Relaxed surfaces of Hf2SiBe (Amm2)

Miller indices refer to the conventional cell with roughly a = 3.6 Å, b = 3.6 Å, c = 9.8 Å. A slab's termination, or an adsorbate's site, needn't be the most stable one. Unless it was free, the lattice is the bulk crystal's, which may come from another functional.

A (111) slab (6 Be, 12 Hf and 6 Si atoms), relaxed in r2SCAN with the first 8 atoms held:
24
Lattice="5.1745 0 0 1.347 5.031 0 0 0 28.3933" pbc="T T F"
Si 2.481 4.701 12.497
Hf 3.721 0.42 12.696
Hf 1.134 2.364 13.213
Be 3.721 3.062 13.398
Si 4.961 4.037 14.995
Hf 2.374 4.787 15.194
Hf 3.614 1.699 15.711
Be 1.027 2.398 15.897
Si 1.332 1.027 7.401
Hf 3.95 1.718 7.79
Hf 1.432 3.661 8.31
Be 3.954 4.428 8.335
Si 3.835 0.331 10.002
Hf 1.251 1.096 10.178
Hf 3.794 3.043 10.666
Be 1.237 3.731 10.91
Si 2.251 3.378 17.479
Hf 4.839 4.102 17.705
Hf 0.907 1.032 18.225
Be 3.501 1.757 18.375
Si 4.69 2.679 20.122
Hf 2.093 3.455 20.141
Hf 3.339 0.373 20.529
Be 0.825 1.017 20.85

A (013) slab (6 Be, 12 Hf and 6 Si atoms), relaxed in r2SCAN with the first 8 atoms held:
24
Lattice="3.5827 0 0 0 7.4165 0 0 0 28.2591" pbc="T T F"
Be 1.791 5.572 12.395
Hf 1.791 0.961 12.779
Hf 0 3.689 13.073
Si 0 6.459 13.416
Be 1.791 2.753 14.843
Hf 1.791 5.558 15.226
Hf 0 0.869 15.521
Si 0 3.639 15.864
Be 1.791 3.663 7.66
Hf 1.791 6.66 7.958
Hf 0 1.803 8.221
Si 0 4.645 8.436
Be 1.791 0.959 9.975
Hf 1.791 3.785 10.335
Hf 0 6.49 10.593
Si 0 1.853 10.975
Be 1.791 7.367 17.301
Hf 1.791 2.759 17.705
Hf 0 5.495 17.957
Si 0 0.827 18.306
Be 1.791 4.618 19.729
Hf 1.791 7.356 20.123
Hf 0 2.703 20.29
Si 0 5.408 20.756
